Relaxed structures from a DFT study of Re on Al's site paired with one Al vacancy in Re2Al (I4/mmm)

They can include metastable forms and reference structures, such as a clean host or a free molecule. Learned potentials proposed many of the starting structures, and made any amorphous part.

A periodic cell (Al30Re65), relaxed in r2SCAN:
95
Lattice="0 -11.9363 0 -11.9363 0 0 -5.9681 -5.9681 -9.5668" pbc="T T T"
Al -11.931 -14.915 -9.565
Al -14.914 -11.931 -9.565
Al -11.933 -11.933 -9.553
Re -13.449 -16.412 -7.989
Re -7.474 -16.409 -7.961
Re -16.412 -13.45 -7.989
Re -13.44 -13.44 -7.954
Re -10.448 -13.429 -7.951
Re -7.454 -13.442 -7.977
Re -13.429 -10.448 -7.951
Re -7.464 -10.443 -7.956
Re -16.408 -7.474 -7.96
Re -13.442 -7.455 -7.976
Re -10.442 -7.464 -7.956
Re -7.448 -7.448 -7.989
Re -16.426 -16.426 -7.924
Re -10.448 -16.412 -7.946
Re -16.412 -10.448 -7.946
Re -10.436 -10.436 -7.946
Re -14.913 -14.913 -6.358
Re -11.95 -14.943 -6.4
Re -8.952 -14.913 -6.402
Re -5.977 -14.912 -6.408
Re -14.943 -11.951 -6.4
Re -5.972 -11.952 -6.419
Re -11.933 -11.933 -6.372
Re -8.941 -11.938 -6.403
Re -14.912 -8.953 -6.402
Re -8.949 -8.95 -6.383
Re -5.976 -8.95 -6.405
Re -11.938 -8.941 -6.403
Re -14.911 -5.978 -6.408
Re -11.951 -5.972 -6.418
Re -8.95 -5.976 -6.405
Re -5.982 -5.982 -6.407
Al -10.432 -13.429 -4.768
Al -7.472 -13.418 -4.765
Al -4.511 -13.439 -4.796
Al -13.429 -10.433 -4.767
Al -7.428 -10.446 -4.791
Al -4.5 -10.43 -4.798
Al -13.418 -7.473 -4.764
Al -7.473 -7.473 -4.77
Al -4.473 -7.458 -4.8
Al -10.445 -7.428 -4.79
Al -13.439 -4.511 -4.796
Al -10.43 -4.5 -4.798
Al -7.458 -4.473 -4.8
Al -4.49 -4.49 -4.8
Re -13.367 -13.368 -4.711
Re -10.435 -10.435 -4.687
Re -5.957 -11.949 -3.165
Re -2.995 -11.938 -3.189
Re -5.958 -8.935 -3.175
Re -2.995 -8.943 -3.172
Re -11.949 -5.957 -3.165
Re -8.935 -5.958 -3.175
Re -5.97 -5.97 -3.185
Re -2.987 -5.971 -3.175
Re -11.937 -2.995 -3.188
Re -8.943 -2.995 -3.172
Re -5.971 -2.987 -3.175
Re -2.994 -2.995 -3.197
Re -8.973 -11.922 -3.125
Re -11.922 -8.974 -3.125
Re -8.981 -8.982 -3.087
Al -11.778 -11.779 -2.939
Re -7.422 -10.439 -1.658
Re -10.438 -7.423 -1.657
Re -4.479 -10.439 -1.627
Re -1.526 -10.425 -1.582
Re -4.479 -7.452 -1.619
Re -7.447 -7.447 -1.611
Re -1.5 -7.447 -1.607
Re -10.438 -4.479 -1.627
Re -7.451 -4.479 -1.618
Re -4.479 -4.48 -1.617
Re -1.504 -4.473 -1.627
Re -10.424 -1.526 -1.582
Re -7.446 -1.501 -1.607
Re -4.473 -1.504 -1.628
Re -1.492 -1.492 -1.641
Re -11.894 -11.895 -0.084
Al -9.012 -11.858 -0.091
Al -11.857 -9.012 -0.091
Al -8.977 -8.977 -0.059
Al -2.999 -8.946 -0.004
Al -2.988 -5.965 0
Al -0.004 -5.959 -0.002
Al -8.946 -3 -0.004
Al -5.965 -2.989 0.001
Al -2.978 -2.979 -0.018
Al -0.01 -3.023 0.001
Al -5.958 -0.004 -0.002
Al -3.023 -0.01 0.001

A periodic cell (Al30Re65), relaxed in r2SCAN:
95
Lattice="0 -11.9363 0 -11.9363 0 0 -5.9681 -5.9681 -9.5668" pbc="T T T"
Al -14.875 -14.875 -9.562
Al -11.928 -14.905 -9.554
Al -14.905 -11.928 -9.554
Al -8.964 -11.921 -9.557
Al -5.978 -11.917 -9.566
Al -11.92 -8.965 -9.557
Al -11.917 -5.978 -9.566
Al -6.036 -14.861 -9.549
Al -11.928 -11.928 -9.543
Al -14.861 -6.036 -9.549
Re -16.418 -16.418 -8.07
Re -13.423 -16.413 -7.975
Re -10.444 -16.414 -7.955
Re -7.457 -16.419 -7.995
Re -16.413 -13.423 -7.975
Re -16.414 -10.444 -7.955
Re -7.464 -10.441 -7.95
Re -16.419 -7.458 -7.995
Re -10.441 -7.464 -7.95
Re -7.454 -7.454 -7.984
Re -13.422 -13.423 -7.918
Re -10.444 -13.424 -7.932
Re -7.474 -13.409 -7.949
Re -13.423 -10.445 -7.932
Re -10.437 -10.437 -7.92
Re -13.408 -7.475 -7.949
Re -5.963 -5.963 -6.483
Re -14.956 -14.957 -6.426
Re -11.931 -14.942 -6.376
Re -8.937 -14.934 -6.417
Re -5.965 -14.934 -6.443
Re -14.942 -11.931 -6.376
Re -11.932 -11.933 -6.36
Re -8.938 -11.935 -6.366
Re -5.968 -11.935 -6.406
Re -14.933 -8.938 -6.417
Re -11.934 -8.938 -6.366
Re -8.925 -8.925 -6.387
Re -5.968 -8.936 -6.423
Re -14.934 -5.965 -6.443
Re -11.934 -5.968 -6.406
Re -8.936 -5.968 -6.423
Al -10.392 -13.479 -4.786
Re -13.449 -13.45 -4.781
Al -7.451 -13.447 -4.777
Al -4.524 -13.446 -4.801
Al -13.479 -10.392 -4.787
Al -7.412 -10.431 -4.782
Al -4.498 -10.412 -4.783
Al -13.446 -7.451 -4.777
Al -10.431 -7.412 -4.782
Al -7.444 -7.445 -4.78
Al -4.479 -7.445 -4.804
Al -13.445 -4.524 -4.801
Al -10.411 -4.499 -4.783
Al -7.445 -4.48 -4.804
Al -4.504 -4.504 -4.809
Re -10.422 -10.423 -4.746
Re -11.952 -11.952 -3.236
Re -5.963 -11.944 -3.166
Re -3.006 -11.934 -3.182
Re -5.965 -8.934 -3.159
Re -11.944 -5.964 -3.165
Re -8.933 -5.965 -3.159
Re -5.97 -5.97 -3.18
Re -2.991 -5.968 -3.18
Re -11.934 -3.006 -3.182
Re -5.968 -2.992 -3.18
Re -2.996 -2.996 -3.198
Re -8.965 -11.931 -3.141
Re -11.93 -8.966 -3.141
Re -8.967 -8.967 -3.117
Re -2.986 -8.945 -3.146
Re -8.945 -2.986 -3.145
Re -1.501 -10.457 -1.627
Re -7.429 -10.443 -1.634
Re -4.477 -10.445 -1.616
Re -10.443 -7.429 -1.634
Re -7.443 -7.443 -1.591
Re -4.477 -7.448 -1.608
Re -1.504 -7.438 -1.606
Re -10.445 -4.477 -1.616
Re -7.448 -4.477 -1.608
Re -4.478 -4.478 -1.615
Re -1.501 -4.477 -1.62
Re -10.456 -1.502 -1.627
Re -7.438 -1.504 -1.606
Re -4.477 -1.502 -1.62
Re -1.49 -1.49 -1.626
Al -10.577 -10.578 -1.447
Al -2.992 -8.947 -0.002
Al -8.946 -2.992 -0.002
Al -2.983 -2.984 -0.009
Al -0.014 -2.968 -0.016
Al -2.967 -0.015 -0.016

A periodic cell (Al30Re65), relaxed in r2SCAN:
95
Lattice="0 -11.9363 0 -11.9363 0 0 -5.9681 -5.9681 -9.5668" pbc="T T T"
Al -11.933 -14.915 -9.564
Al -14.915 -11.934 -9.563
Al -8.957 -11.932 -9.557
Al -5.972 -11.925 -9.564
Al -11.932 -8.957 -9.556
Al -5.977 -8.977 -9.565
Al -11.924 -5.972 -9.564
Al -8.977 -5.977 -9.566
Al -11.931 -11.932 -9.546
Re -13.444 -16.41 -7.977
Re -16.41 -13.445 -7.978
Re -7.468 -13.435 -7.957
Re -13.435 -7.469 -7.956
Re -7.449 -7.449 -7.964
Re -16.428 -16.428 -7.947
Re -10.44 -16.406 -7.949
Re -7.478 -16.411 -7.944
Re -13.436 -13.436 -7.941
Re -10.44 -13.436 -7.947
Re -16.405 -10.441 -7.949
Re -13.436 -10.44 -7.946
Re -10.433 -10.434 -7.936
Re -7.465 -10.437 -7.947
Re -16.411 -7.479 -7.943
Re -10.436 -7.466 -7.947
Re -14.919 -14.92 -6.357
Re -11.941 -14.942 -6.39
Re -8.968 -14.905 -6.38
Re -5.97 -14.918 -6.406
Re -14.942 -11.942 -6.39
Re -11.932 -11.933 -6.389
Re -8.941 -11.943 -6.388
Re -5.965 -11.945 -6.42
Re -14.905 -8.968 -6.379
Re -8.954 -8.954 -6.362
Re -5.97 -8.952 -6.395
Re -11.943 -8.942 -6.387
Re -14.918 -5.97 -6.405
Re -11.944 -5.965 -6.419
Re -8.951 -5.97 -6.396
Re -5.978 -5.978 -6.398
Al -7.444 -13.439 -4.786
Al -4.516 -13.435 -4.792
Al -7.413 -10.441 -4.791
Al -4.5 -10.431 -4.787
Al -7.459 -7.459 -4.774
Al -4.471 -7.457 -4.791
Al -13.439 -7.444 -4.786
Al -10.44 -7.413 -4.791
Al -13.434 -4.516 -4.792
Al -10.429 -4.5 -4.787
Al -7.456 -4.471 -4.791
Al -4.491 -4.491 -4.793
Re -13.394 -13.395 -4.741
Al -10.522 -13.354 -4.681
Al -13.353 -10.523 -4.681
Re -10.452 -10.453 -4.702
Re -8.912 -11.957 -3.2
Re -2.997 -11.952 -3.172
Re -5.956 -11.949 -3.16
Re -11.956 -8.914 -3.201
Re -5.961 -8.934 -3.165
Re -2.989 -8.943 -3.181
Re -11.948 -5.956 -3.161
Re -8.934 -5.961 -3.165
Re -5.966 -5.967 -3.171
Re -2.989 -5.962 -3.167
Re -11.951 -2.997 -3.172
Re -8.943 -2.99 -3.181
Re -5.962 -2.989 -3.167
Re -2.995 -2.996 -3.193
Re -8.945 -8.945 -3.127
Al -10.656 -10.656 -1.917
Re -1.451 -1.451 -1.693
Re -1.484 -10.45 -1.64
Re -7.435 -10.439 -1.641
Re -4.476 -10.437 -1.631
Re -4.471 -7.455 -1.612
Re -10.438 -7.436 -1.642
Re -7.446 -7.447 -1.596
Re -1.501 -7.441 -1.611
Re -10.436 -4.476 -1.63
Re -7.455 -4.471 -1.612
Re -4.475 -4.475 -1.603
Re -1.507 -4.471 -1.617
Re -10.449 -1.484 -1.64
Re -7.44 -1.502 -1.61
Re -4.47 -1.508 -1.617
Re -11.911 -11.911 -0.097
Al -8.953 -11.939 -0.02
Al -11.938 -8.953 -0.02
Al -8.954 -8.954 -0.022
Al -2.972 -8.965 -0.023
Al -8.965 -2.973 -0.022
Al -2.961 -2.962 -0.019

A periodic cell (Al30Re65), relaxed in r2SCAN:
95
Lattice="0 -11.9363 0 -11.9363 0 0 -5.9681 -5.9681 -9.5668" pbc="T T T"
Al -11.938 -14.918 -9.558
Al -8.964 -14.906 -9.563
Al -6.002 -14.892 -9.561
Al -14.917 -11.939 -9.558
Al -8.96 -11.937 -9.552
Al -5.967 -11.94 -9.565
Al -14.905 -8.964 -9.563
Al -11.937 -8.96 -9.552
Al -14.891 -6.003 -9.561
Al -11.939 -5.967 -9.565
Al -14.876 -14.876 -9.545
Al -11.934 -11.935 -9.54
Re -16.445 -16.446 -8.011
Re -13.44 -16.415 -7.971
Re -10.434 -16.42 -7.972
Re -7.463 -16.416 -7.975
Re -16.415 -13.441 -7.971
Re -16.42 -10.434 -7.971
Re -7.457 -10.422 -7.979
Re -16.415 -7.463 -7.975
Re -10.422 -7.457 -7.979
Re -13.426 -13.427 -7.931
Re -10.446 -13.428 -7.941
Re -7.466 -13.423 -7.944
Re -13.427 -10.447 -7.94
Re -10.435 -10.435 -7.935
Re -13.423 -7.466 -7.944
Re -7.428 -7.429 -7.924
Re -14.936 -14.937 -6.395
Re -11.942 -14.94 -6.389
Re -8.952 -14.931 -6.407
Re -5.966 -14.93 -6.408
Re -14.939 -11.942 -6.389
Re -11.942 -11.942 -6.371
Re -8.938 -11.929 -6.385
Re -5.963 -11.931 -6.413
Re -14.93 -8.953 -6.406
Re -5.953 -8.956 -6.401
Re -11.929 -8.938 -6.385
Re -8.943 -8.943 -6.382
Re -14.929 -5.966 -6.407
Re -11.93 -5.964 -6.413
Re -8.956 -5.954 -6.401
Re -5.956 -5.957 -6.394
Al -10.403 -13.493 -4.792
Al -7.451 -13.444 -4.781
Al -4.517 -13.442 -4.791
Al -4.469 -10.45 -4.759
Al -13.492 -10.404 -4.792
Al -7.409 -10.429 -4.798
Al -13.443 -7.451 -4.781
Al -7.45 -7.45 -4.785
Al -4.478 -7.458 -4.792
Al -10.429 -7.409 -4.798
Al -13.441 -4.518 -4.791
Al -10.45 -4.469 -4.759
Al -7.458 -4.479 -4.792
Al -4.466 -4.467 -4.765
Re -13.448 -13.449 -4.698
Re -10.459 -10.46 -4.718
Re -11.978 -11.979 -3.227
Re -8.93 -11.943 -3.204
Re -5.974 -11.934 -3.164
Re -11.942 -8.93 -3.204
Re -8.931 -8.932 -3.188
Re -5.96 -8.942 -3.16
Re -3.005 -8.933 -3.154
Re -11.933 -5.975 -3.164
Re -8.942 -5.96 -3.16
Re -5.964 -5.965 -3.171
Re -3.001 -5.977 -3.16
Re -8.933 -3.006 -3.154
Re -5.976 -3.002 -3.16
Re -2.982 -11.971 -3.134
Re -11.97 -2.982 -3.133
Re -2.967 -2.967 -3.112
Al -10.439 -10.441 -1.67
Re -7.455 -10.438 -1.634
Re -4.479 -10.444 -1.607
Re -1.485 -10.444 -1.639
Re -10.438 -7.456 -1.634
Re -4.483 -7.453 -1.597
Re -1.497 -7.458 -1.612
Re -7.447 -7.447 -1.598
Re -10.444 -4.48 -1.607
Re -7.452 -4.483 -1.597
Re -4.487 -4.488 -1.591
Re -1.5 -4.509 -1.645
Re -10.443 -1.485 -1.639
Re -7.458 -1.497 -1.613
Re -4.508 -1.501 -1.646
Re -11.963 -11.963 -0.178
Al -0.075 -2.911 -0.089
Al -2.911 -0.075 -0.089
Al -2.954 -2.955 -0.049

A periodic cell (Al30Re65), relaxed in r2SCAN:
95
Lattice="0 -11.9363 0 -11.9363 0 0 -5.9681 -5.9681 -9.5668" pbc="T T T"
Al -14.914 -11.949 -9.559
Al -11.938 -11.946 -9.552
Re -16.395 -16.396 -7.967
Re -10.447 -16.394 -7.952
Re -7.477 -16.386 -7.967
Re -10.459 -13.437 -7.953
Re -7.46 -13.43 -7.96
Re -10.451 -10.427 -7.964
Re -7.455 -10.435 -7.966
Re -16.402 -7.478 -7.973
Re -13.43 -7.461 -7.957
Re -10.449 -7.467 -7.965
Re -7.468 -7.474 -7.988
Re -13.425 -16.403 -7.935
Re -16.418 -13.424 -7.935
Re -13.426 -13.437 -7.914
Re -16.422 -10.449 -7.946
Re -13.422 -10.45 -7.943
Re -8.959 -11.915 -6.451
Re -14.931 -14.929 -6.353
Re -11.906 -14.925 -6.354
Re -8.958 -14.899 -6.37
Re -5.978 -14.914 -6.401
Re -14.941 -11.93 -6.385
Re -5.99 -11.931 -6.377
Re -11.92 -8.956 -6.373
Re -5.99 -8.958 -6.399
Re -14.921 -8.95 -6.406
Re -8.946 -8.938 -6.379
Re -14.926 -5.968 -6.415
Re -11.933 -5.973 -6.414
Re -8.949 -5.971 -6.427
Re -5.971 -5.97 -6.446
Re -11.921 -11.927 -6.347
Al -4.516 -13.431 -4.784
Al -13.451 -10.417 -4.787
Al -4.499 -10.423 -4.792
Al -4.485 -7.456 -4.806
Al -13.441 -7.442 -4.792
Al -10.439 -7.419 -4.792
Al -7.446 -7.432 -4.803
Al -13.426 -4.521 -4.79
Al -10.422 -4.515 -4.792
Al -7.453 -4.494 -4.804
Al -4.503 -4.503 -4.802
Re -13.402 -13.409 -4.737
Al -7.484 -13.4 -4.733
Al -10.321 -13.315 -4.663
Re -10.41 -10.461 -4.707
Al -7.531 -10.523 -4.707
Re -2.983 -11.928 -3.179
Re -11.933 -8.955 -3.187
Re -8.95 -8.935 -3.179
Re -5.975 -8.948 -3.198
Re -2.992 -8.944 -3.181
Re -11.933 -5.973 -3.173
Re -8.941 -5.978 -3.168
Re -5.966 -5.973 -3.184
Re -2.998 -5.969 -3.176
Re -11.911 -2.993 -3.206
Re -5.968 -3.001 -3.186
Re -2.997 -3.004 -3.191
Al -11.925 -11.899 -3.091
Re -5.94 -11.937 -3.131
Re -8.937 -3.034 -3.15
Re -7.49 -10.469 -1.682
Re -7.493 -1.473 -1.687
Re -10.399 -10.433 -1.596
Re -4.482 -10.421 -1.627
Re -1.508 -10.423 -1.592
Re -10.447 -7.456 -1.622
Re -7.446 -7.458 -1.621
Re -4.489 -7.465 -1.625
Re -1.497 -7.453 -1.63
Re -10.443 -4.502 -1.621
Re -7.443 -4.496 -1.615
Re -4.486 -4.479 -1.617
Re -1.486 -4.476 -1.64
Re -10.396 -1.526 -1.621
Re -4.473 -1.51 -1.632
Re -1.49 -1.497 -1.61
Re -11.912 -11.927 -0.044
Al -8.901 -11.938 -0.026
Al -5.979 -11.933 -0.008
Al -3.03 -11.936 -0.008
Al -6.002 -8.974 -0.016
Al -11.917 -8.916 -0.019
Al -8.931 -8.935 -0.001
Al -2.99 -8.935 -0.014
Al -2.983 -5.969 -0.009
Al -0.009 -5.971 0
Al -11.919 -3.019 -0.027
Al -8.937 -3.003 -0.006
Al -5.992 -2.966 -0.02
Al -2.982 -2.993 -0.024

A periodic cell (Al30Re65), relaxed in r2SCAN:
95
Lattice="0 -11.9363 0 -11.9363 0 0 -5.9681 -5.9681 -9.5668" pbc="T T T"
Al -14.9 -17.884 -9.558
Al -8.974 -17.884 -9.558
Al -14.914 -14.912 -9.562
Al -8.959 -14.912 -9.562
Al -11.937 -11.955 -9.555
Al -5.968 -11.935 -9.566
Al -11.937 -14.916 -9.544
Al -14.891 -11.972 -9.538
Al -8.982 -11.972 -9.538
Re -16.406 -7.457 -7.954
Re -13.444 -7.47 -7.959
Re -10.429 -7.47 -7.96
Re -7.467 -7.457 -7.954
Re -16.415 -16.422 -7.949
Re -13.4 -16.391 -7.912
Re -10.473 -16.391 -7.912
Re -7.459 -16.422 -7.949
Re -13.397 -13.46 -7.89
Re -10.476 -13.46 -7.89
Re -16.412 -13.421 -7.944
Re -7.461 -13.421 -7.944
Re -16.41 -10.45 -7.949
Re -13.435 -10.459 -7.944
Re -10.438 -10.459 -7.944
Re -7.463 -10.45 -7.949
Re -11.937 -5.999 -6.451
Re -14.931 -14.926 -6.396
Re -8.942 -14.926 -6.396
Re -5.968 -14.925 -6.413
Re -14.923 -11.933 -6.366
Re -11.937 -11.945 -6.359
Re -8.95 -11.933 -6.366
Re -5.968 -11.934 -6.398
Re -14.925 -8.954 -6.402
Re -11.937 -8.957 -6.423
Re -8.948 -8.954 -6.403
Re -5.968 -8.947 -6.405
Re -14.919 -5.972 -6.389
Re -8.954 -5.972 -6.39
Re -5.968 -5.978 -6.401
Al -13.367 -4.443 -4.861
Al -10.507 -4.443 -4.861
Re -13.419 -13.502 -4.826
Re -10.455 -13.502 -4.826
Al -7.418 -13.43 -4.776
Al -4.519 -13.43 -4.776
Al -13.427 -10.387 -4.784
Al -10.446 -10.387 -4.784
Al -7.445 -10.428 -4.78
Al -4.492 -10.428 -4.78
Al -13.427 -7.467 -4.787
Al -10.446 -7.467 -4.787
Al -7.465 -7.463 -4.784
Al -4.472 -7.463 -4.784
Al -7.435 -4.494 -4.784
Al -4.502 -4.494 -4.784
Re -11.937 -11.914 -3.209
Re -8.973 -11.936 -3.208
Re -5.968 -11.932 -3.153
Re -2.963 -11.936 -3.208
Re -8.952 -8.952 -3.163
Re -2.985 -8.952 -3.162
Re -11.937 -8.945 -3.152
Re -5.968 -8.948 -3.171
Re -8.962 -5.956 -3.185
Re -5.968 -5.974 -3.174
Re -2.975 -5.956 -3.185
Re -11.937 -5.949 -3.199
Re -8.944 -2.995 -3.18
Re -5.968 -2.992 -3.15
Re -2.993 -2.995 -3.18
Re -11.937 -2.988 -3.137
Re -10.441 -10.446 -1.612
Re -7.46 -10.437 -1.62
Re -4.477 -10.437 -1.62
Re -1.496 -10.446 -1.612
Re -7.46 -7.458 -1.63
Re -4.477 -7.458 -1.63
Re -10.444 -7.444 -1.624
Re -1.493 -7.444 -1.624
Re -10.435 -4.487 -1.609
Re -7.462 -4.491 -1.615
Re -4.475 -4.491 -1.615
Re -1.502 -4.487 -1.609
Re -10.436 -1.483 -1.623
Re -7.471 -1.491 -1.62
Re -4.466 -1.491 -1.62
Re -1.501 -1.483 -1.623
Al -5.969 -11.936 -0.008
Al 0 -8.948 0
Al -11.937 -2.981 -0.004
Al -8.958 -2.99 -0.007
Al -5.968 -2.991 -0.001
Al -2.979 -2.99 -0.007
Al -11.936 -0.009 -0.01

A periodic cell (Al30Re65), relaxed in r2SCAN:
95
Lattice="0 -11.9363 0 -11.9363 0 0 -5.9681 -5.9681 -9.5668" pbc="T T T"
Al -14.913 -14.905 -9.551
Al -8.954 -14.914 -9.562
Al -5.974 -14.91 -9.563
Al -14.913 -11.953 -9.551
Al -8.954 -11.943 -9.562
Al -5.974 -11.948 -9.563
Al -11.925 -8.956 -9.563
Al -11.926 -5.965 -9.563
Al -11.933 -14.906 -9.549
Al -11.933 -11.952 -9.549
Re -16.417 -16.43 -7.983
Re -13.436 -16.416 -7.962
Re -10.438 -16.41 -7.955
Re -7.453 -16.427 -7.979
Re -7.466 -13.429 -7.951
Re -16.418 -10.427 -7.983
Re -13.436 -10.442 -7.962
Re -10.438 -10.448 -7.955
Re -7.453 -10.431 -7.979
Re -13.44 -7.461 -7.98
Re -10.44 -7.46 -7.953
Re -7.445 -7.46 -7.99
Re -16.409 -13.429 -7.937
Re -13.43 -13.429 -7.915
Re -10.439 -13.429 -7.921
Re -16.414 -7.461 -7.878
Re -14.932 -14.944 -6.378
Re -11.93 -14.946 -6.372
Re -8.943 -14.929 -6.38
Re -5.974 -14.938 -6.417
Re -14.932 -11.913 -6.378
Re -11.93 -11.912 -6.372
Re -8.943 -11.928 -6.38
Re -5.974 -11.919 -6.417
Re -14.91 -8.966 -6.401
Re -8.937 -8.951 -6.414
Re -5.986 -8.96 -6.4
Re -11.94 -8.95 -6.416
Re -14.91 -5.956 -6.401
Re -11.941 -5.971 -6.416
Re -8.937 -5.971 -6.414
Re -5.986 -5.962 -6.4
Re -13.464 -13.429 -4.781
Al -7.414 -13.429 -4.787
Al -4.54 -13.429 -4.793
Al -13.403 -10.408 -4.759
Al -10.427 -10.385 -4.787
Al -7.467 -10.445 -4.762
Al -4.507 -10.41 -4.794
Al -13.433 -7.46 -4.798
Al -10.441 -7.46 -4.792
Al -7.457 -7.46 -4.794
Al -4.478 -7.461 -4.793
Al -13.403 -4.513 -4.759
Al -10.427 -4.536 -4.787
Al -7.467 -4.476 -4.762
Al -4.507 -4.511 -4.794
Re -10.401 -13.429 -4.701
Re -5.963 -11.918 -3.161
Re -3.012 -11.912 -3.201
Re -2.985 -8.951 -3.172
Re -11.943 -8.934 -3.161
Re -8.934 -8.938 -3.161
Re -5.975 -8.948 -3.171
Re -11.943 -5.987 -3.161
Re -8.934 -5.984 -3.161
Re -5.975 -5.973 -3.171
Re -2.985 -5.97 -3.172
Re -5.963 -3.003 -3.161
Re -3.012 -3.009 -3.201
Re -8.972 -11.961 -3.107
Re -11.888 -11.937 -3.126
Re -11.888 -2.984 -3.126
Re -8.972 -2.961 -3.107
Re -10.442 -10.406 -1.651
Re -10.441 -4.515 -1.651
Re -1.534 -1.492 -1.692
Re -7.45 -10.431 -1.593
Re -4.479 -10.434 -1.612
Re -1.502 -10.441 -1.615
Re -10.441 -7.46 -1.611
Re -7.453 -7.46 -1.601
Re -4.478 -7.461 -1.61
Re -1.499 -7.461 -1.61
Re -7.45 -4.49 -1.593
Re -4.479 -4.487 -1.612
Re -1.502 -4.48 -1.614
Re -7.424 -1.492 -1.646
Re -4.474 -1.492 -1.632
Al -11.885 -2.915 -0.087
Al -9.007 -2.93 -0.065
Al -11.885 -0.07 -0.087
Al -9.007 -0.055 -0.065
Al -2.987 -2.978 -0.013
Al -2.987 -0.007 -0.013

A periodic cell (Al30Re65), relaxed in r2SCAN:
95
Lattice="0 -11.9363 0 -11.9363 0 0 -5.9681 -5.9681 -9.5668" pbc="T T T"
Al -14.895 -14.903 -9.563
Al -14.904 -11.936 -9.552
Al -8.965 -11.934 -9.559
Al -11.943 -8.968 -9.561
Al -14.864 -5.968 -9.565
Al -11.939 -14.905 -9.545
Al -11.938 -11.939 -9.544
Re -16.403 -16.402 -7.987
Re -7.481 -16.395 -7.97
Re -16.411 -13.424 -7.95
Re -16.412 -10.444 -7.952
Re -16.4 -7.473 -7.975
Re -10.448 -7.466 -7.953
Re -7.472 -7.467 -7.994
Re -13.416 -16.396 -7.926
Re -10.446 -16.403 -7.935
Re -13.422 -13.425 -7.897
Re -10.446 -13.423 -7.889
Re -7.474 -13.423 -7.939
Re -13.417 -10.459 -7.915
Re -10.447 -10.446 -7.927
Re -7.476 -10.45 -7.944
Re -13.421 -7.468 -7.946
Re -14.943 -14.93 -6.371
Re -8.959 -14.914 -6.384
Re -5.968 -14.923 -6.416
Re -14.949 -11.93 -6.372
Re -8.962 -11.941 -6.369
Re -5.975 -11.933 -6.409
Re -11.933 -8.951 -6.374
Re -14.926 -8.949 -6.401
Re -8.939 -8.933 -6.408
Re -5.976 -8.945 -6.416
Re -14.925 -5.966 -6.415
Re -11.931 -5.974 -6.402
Re -8.946 -5.974 -6.412
Re -5.973 -5.97 -6.447
Re -11.907 -14.919 -6.343
Re -11.914 -11.938 -6.315
Re -13.423 -13.433 -4.76
Al -7.473 -13.431 -4.785
Al -4.538 -13.429 -4.788
Al -13.451 -10.412 -4.771
Al -10.368 -10.381 -4.807
Al -7.456 -10.44 -4.783
Al -4.516 -10.421 -4.788
Al -13.433 -7.45 -4.783
Al -10.437 -7.45 -4.782
Al -7.448 -7.448 -4.798
Al -4.49 -7.449 -4.802
Al -13.426 -4.519 -4.784
Al -10.421 -4.493 -4.786
Al -7.452 -4.483 -4.798
Al -4.511 -4.507 -4.8
Al -11.793 -12.053 -3.292
Re -8.948 -11.945 -3.156
Re -5.97 -11.934 -3.159
Re -3.016 -11.936 -3.178
Re -8.939 -8.93 -3.174
Re -5.971 -8.937 -3.172
Re -2.997 -8.939 -3.183
Re -11.93 -5.97 -3.161
Re -8.94 -5.974 -3.177
Re -5.97 -5.973 -3.174
Re -2.997 -5.968 -3.173
Re -11.909 -2.987 -3.195
Re -8.957 -2.978 -3.2
Re -5.967 -2.994 -3.173
Re -3.015 -3 -3.2
Re -11.934 -8.94 -3.141
Re -1.482 -10.459 -1.65
Re -1.497 -4.467 -1.65
Re -1.476 -1.48 -1.651
Re -10.433 -10.445 -1.615
Re -7.46 -10.436 -1.63
Re -4.486 -10.427 -1.621
Re -10.43 -7.452 -1.617
Re -7.454 -7.454 -1.601
Re -4.479 -7.456 -1.609
Re -1.506 -7.453 -1.626
Re -10.427 -4.481 -1.634
Re -7.463 -4.475 -1.63
Re -4.483 -4.482 -1.609
Re -10.417 -1.527 -1.608
Re -7.458 -1.506 -1.636
Re -4.482 -1.503 -1.627
Re -11.932 -11.942 -0.045
Al -5.972 -11.929 -0.004
Al -3.032 -11.932 -0.01
Al -2.995 -8.942 -0.012
Al -0.009 -8.905 -0.003
Al -0.005 -5.96 -0.009
Al -8.93 -3.005 -0.004
Al -2.986 -2.991 -0.027
Al -0.007 -3.036 -0.01
